Relaxed point defects in Ti5Si4 (Pnma)

Each is one defect in a periodic cell, named by the atoms that it adds and removes. Nearby atoms may have rearranged, and its site needn't be the most stable one. Unless it was free, the lattice is the bulk crystal's, which may come from another functional.

Mg in place of one Ti atom (MgSi32Ti39), relaxed in r2SCAN:
72
Lattice="-6.4884 0 6.6197 0 0 13.2394 0 12.6384 0" pbc="T T T"
Ti -1.03 1.6 1.163
Ti -1.03 4.719 1.163
Ti -0.024 7.548 2.148
Ti -0.024 11.41 2.148
Si -1.95 9.479 2.363
Si -2.107 0.469 3.082
Si -2.107 5.85 3.082
Ti -2.177 3.16 3.276
Si -0.261 9.479 4.024
Ti -2.216 7.913 4.457
Ti -2.216 11.044 4.457
Ti -3.224 1.169 5.425
Ti -3.224 5.15 5.425
Si -1.309 3.16 5.673
Si -3.504 9.479 5.908
Si -1.134 6.804 6.396
Si -1.134 12.153 6.396
Mg -5.409 3.16 6.598
Ti -1.068 9.479 6.595
Si -5.348 0.405 6.887
Si -5.348 5.915 6.887
Si -2.95 3.16 7.363
Si -5.191 9.479 7.559
Ti -1.023 1.588 7.763
Ti -1.023 4.732 7.763
Ti -3.259 7.538 7.791
Ti -3.259 11.419 7.791
Ti -4.287 1.606 8.793
Ti -4.287 4.713 8.793
Ti -0.018 7.526 8.761
Ti -0.018 11.431 8.761
Si -1.945 9.479 8.99
Si -6.247 3.16 9.304
Si -2.12 0.475 9.691
Si -2.12 5.844 9.691
Ti -2.173 3.16 9.905
Ti -4.314 9.479 9.951
Si -4.381 6.799 10.154
Si -4.381 12.159 10.154
Si -0.261 9.479 10.637
Si -4.528 3.16 10.899
Ti -6.484 1.203 11.119
Ti -6.484 5.117 11.119
Ti -2.204 7.904 11.075
Ti -2.204 11.054 11.075
Ti -3.222 1.205 12.074
Ti -3.222 5.114 12.074
Ti -5.453 7.912 12.095
Ti -5.453 11.046 12.095
Si -1.342 3.16 12.289
Si -3.501 9.479 12.524
Si -1.127 6.792 13.016
Si -1.127 12.165 13.016
Ti -1.068 9.479 13.211
Ti -5.425 3.16 13.271
Si -5.351 0.478 13.464
Si -5.351 5.841 13.464
Si -2.991 3.16 13.955
Si -5.19 9.479 14.181
Ti -3.257 7.525 14.401
Ti -3.257 11.433 14.401
Ti -4.272 1.587 15.403
Ti -4.272 4.733 15.403
Si -6.232 3.16 15.842
Ti -4.313 9.479 16.571
Si -4.374 6.813 16.76
Si -4.374 12.145 16.76
Si -4.521 3.16 17.443
Ti -6.485 1.155 17.678
Ti -6.485 5.164 17.678
Ti -5.458 7.914 18.703
Ti -5.458 11.043 18.703
